Relaxed structures from a DFT study of CO2 adsorbed on bare AlN(10-10)

They can include metastable forms and reference structures, such as a clean host or a free molecule. Learned potentials proposed many of the starting structures, and made any amorphous part.

A slab (Al48CN48O2), relaxed in r2SCAN+rVV10 with the first 48 atoms held:
99
Lattice="10.556 0 0 -4.6852 8.7729 0 0 0 26" pbc="T T F"
N 8.3 0.931 5.001
N 0.482 2.393 5
N 3.22 3.856 5
N 5.958 5.318 5
N -1.861 6.78 5
N 0.877 8.242 5
Al 1.306 0.851 5.201
Al 4.044 2.313 5.201
Al 6.782 3.775 5.202
Al -1.037 5.237 5.201
Al 1.701 6.699 5.201
Al 4.439 8.161 5.201
Al 6.656 0.716 5.763
N 3.024 0.928 5.84
Al -1.162 2.178 5.763
N 5.762 2.39 5.841
Al 1.576 3.64 5.763
N -2.057 3.853 5.841
Al 4.313 5.102 5.763
N 0.681 5.315 5.84
Al -3.505 6.564 5.763
N 3.419 6.777 5.84
Al -0.767 8.026 5.763
N -4.399 8.239 5.84
N 6.92 0.221 7.64
N -0.898 1.683 7.64
N 1.84 3.146 7.64
N 4.577 4.608 7.64
N -3.241 6.07 7.64
N -0.503 7.532 7.64
Al -0.009 0.019 7.68
Al 2.728 1.482 7.68
Al 5.466 2.944 7.681
Al -2.352 4.406 7.681
Al 0.386 5.868 7.68
Al 3.123 7.33 7.68
Al 5.277 0.003 8.512
N 1.644 0.218 8.535
Al 8.015 1.465 8.512
N 4.381 1.681 8.535
Al 0.197 2.927 8.512
N 7.119 3.143 8.536
Al 2.934 4.389 8.512
N -0.699 4.605 8.535
Al 5.673 5.851 8.512
N 2.038 6.067 8.535
Al -2.146 7.314 8.512
N 4.777 7.529 8.535
Al 1.364 0.742 10.317
N 8.293 0.958 10.327
Al 4.118 2.208 10.321
N 0.47 2.415 10.323
N 3.201 3.876 10.327
N 5.953 5.339 10.336
N -1.869 6.795 10.325
Al 4.485 8.041 10.32
N 0.862 8.257 10.336
Al 6.848 3.663 10.356
Al -0.976 5.124 10.352
Al 1.757 6.582 10.355
Al 6.637 0.75 11.182
N 3.027 0.934 11.156
Al -1.181 2.246 11.199
N 5.747 2.416 11.218
Al 1.529 3.694 11.199
N -2.075 3.9 11.237
Al 4.295 5.137 11.182
N 0.652 5.357 11.237
Al -3.493 6.578 11.213
N 3.406 6.803 11.218
Al -0.785 8.025 11.213
N 6.15 8.24 11.156
Al 2.825 1.555 12.902
Al 5.746 8.753 12.902
N 6.927 0.193 13.026
N 9.648 1.658 12.995
N 1.866 3.139 12.995
N 4.597 4.586 13.026
Al 5.491 2.91 13.099
N -3.186 6.07 13.094
Al 3.137 7.291 13.098
N -0.534 7.486 13.094
Al -2.277 4.356 13.154
Al 0.386 5.778 13.154
N 1.605 0.29 13.567
Al 5.213 0.093 13.671
Al 7.948 1.585 13.66
Al 2.873 4.511 13.66
Al 5.633 5.955 13.671
N 4.377 1.641 13.825
N 4.811 7.511 13.825
Al 0.232 2.862 13.917
N 7.124 3.125 13.869
N -0.623 4.462 13.916
N 2.051 6.054 13.869
Al -2.201 7.417 13.907
C 1.485 0.515 14.923
O 0.918 1.576 15.343
O -2.68 8.314 15.602
